Relaxed structures: GaP/AlAs0.5P0.5 on AlP(001)

Each layer is strained to the substrate's lattice, and an alloy is one quasirandom cell.

A superlattice of the two layers (Al24As14Ga24P34), relaxed in r2SCAN:
96
Lattice="7.7258 0 0 0 7.7258 0 0 0 33.2111" pbc="T T T"
Ga 0 3.867 0.713
Ga 3.863 3.896 0.685
Ga 0.009 7.722 0.7
Ga 3.853 7.692 0.674
P 1.938 3.869 2.048
P 5.787 3.869 2.046
P 1.938 7.719 2.047
P 5.788 7.72 2.03
Ga 1.94 1.932 3.39
Ga 5.786 1.928 3.385
Ga 1.932 5.794 3.402
Ga 5.793 5.798 3.397
P 3.864 1.93 4.748
P 7.725 1.93 4.732
P 3.864 5.796 4.75
P 7.724 5.796 4.747
Ga 0 0.003 6.092
Ga 3.863 0 6.098
Ga 3.864 3.862 6.096
Ga 7.725 3.86 6.09
P 1.93 0.001 7.444
P 5.795 0.001 7.444
P 1.93 3.862 7.444
P 5.795 3.862 7.444
Ga 1.931 1.931 8.795
Ga 5.794 1.931 8.793
Ga 1.931 5.795 8.794
Ga 5.795 5.795 8.792
P 3.864 1.93 10.143
P 7.724 1.93 10.143
P 3.864 5.796 10.145
P 7.724 5.796 10.143
Ga 3.866 0.001 11.497
Ga 7.722 0 11.494
Ga 0 3.863 11.488
Ga 3.863 3.861 11.491
P 1.93 0.001 12.84
P 1.93 3.861 12.837
P 5.796 3.861 12.839
P 5.796 0.001 12.856
Ga 1.924 1.932 14.191
Ga 5.801 1.941 14.203
Ga 1.932 5.794 14.183
Ga 5.794 5.785 14.195
P 3.856 1.94 15.547
P 0.006 5.786 15.548
P 3.857 5.786 15.547
P 0.006 1.939 15.568
Al 3.86 0.001 16.883
Al 0.038 3.874 16.931
Al 3.827 3.862 16.915
Al 0.002 7.715 16.898
P 1.939 3.873 18.326
As 5.788 3.872 18.342
As 1.938 7.718 18.346
As 5.788 7.716 18.345
Al 1.933 1.983 19.729
Al 5.794 1.933 19.781
Al 1.97 5.744 19.763
Al 5.754 5.792 19.815
As 0.017 1.948 21.211
As 3.847 1.946 21.21
As 0.015 5.779 21.206
P 3.845 5.777 21.195
Al 3.86 3.911 22.636
Al 0.049 7.723 22.64
Al 3.815 7.676 22.59
Al 0.001 3.866 22.686
P 1.947 3.878 24.023
P 5.778 3.879 24.022
P 1.949 7.71 24.025
As 5.779 7.711 24.022
Al 1.978 1.934 25.363
Al 5.747 1.979 25.408
Al 1.935 5.791 25.408
Al 5.792 5.748 25.453
As 0.015 1.947 26.796
P 3.847 1.948 26.794
P 0.016 5.777 26.791
P 3.848 5.779 26.794
Al 3.86 7.725 28.129
Al 0.051 3.912 28.227
Al 3.815 3.866 28.18
Al 0.002 7.676 28.176
P 1.949 3.882 29.624
As 5.78 3.881 29.607
As 1.948 7.709 29.611
As 5.778 7.707 29.607
Al 5.794 1.932 31.033
Al 1.933 1.971 30.999
Al 1.988 5.757 31.058
Al 5.737 5.792 31.091
As 0.01 1.938 32.467
As 3.855 1.937 32.467
As 0.008 5.788 32.463
P 3.854 5.788 32.493
